Relaxed crystal structures

Ca3NiCu2 (Pnma), relaxed in r2SCAN:
{"group": "Pnma", "cell": {"a": 11.631, "b": 4.078, "c": 11.83}, "sites": [["Ca", "4c", 0.0583, 0.25, 0.1262], ["Ca", "4c", 0.2125, 0.25, 0.7998], ["Ca", "4c", 0.3857, 0.25, 0.0539], ["Ni", "4c", 0.1247, 0.25, 0.369], ["Cu", "4c", 0.2938, 0.25, 0.4846], ["Cu", "4c", 0.4669, 0.25, 0.8158]]}

Pr3NiSn2 (Pnma), relaxed in r2SCAN:
{"group": "Pnma", "cell": {"a": 12.5, "b": 4.49, "c": 12.249}, "sites": [["Pr", "4c", 0.0584, 0.25, 0.1281], ["Pr", "4c", 0.226, 0.25, 0.7984], ["Pr", "4c", 0.3813, 0.25, 0.0527], ["Ni", "4c", 0.1277, 0.25, 0.3651], ["Sn", "4c", 0.3044, 0.25, 0.4933], ["Sn", "4c", 0.4831, 0.25, 0.8114]]}

Ho3CoSi2 (Pnma), relaxed in r2SCAN:
{"group": "Pnma", "cell": {"a": 11.25, "b": 4.073, "c": 11.108}, "sites": [["Ho", "4c", 0.0594, 0.25, 0.1229], ["Ho", "4c", 0.2165, 0.25, 0.7996], ["Ho", "4c", 0.3835, 0.25, 0.0578], ["Co", "4c", 0.1298, 0.25, 0.3596], ["Si", "4c", 0.3001, 0.25, 0.4904], ["Si", "4c", 0.4732, 0.25, 0.814]]}
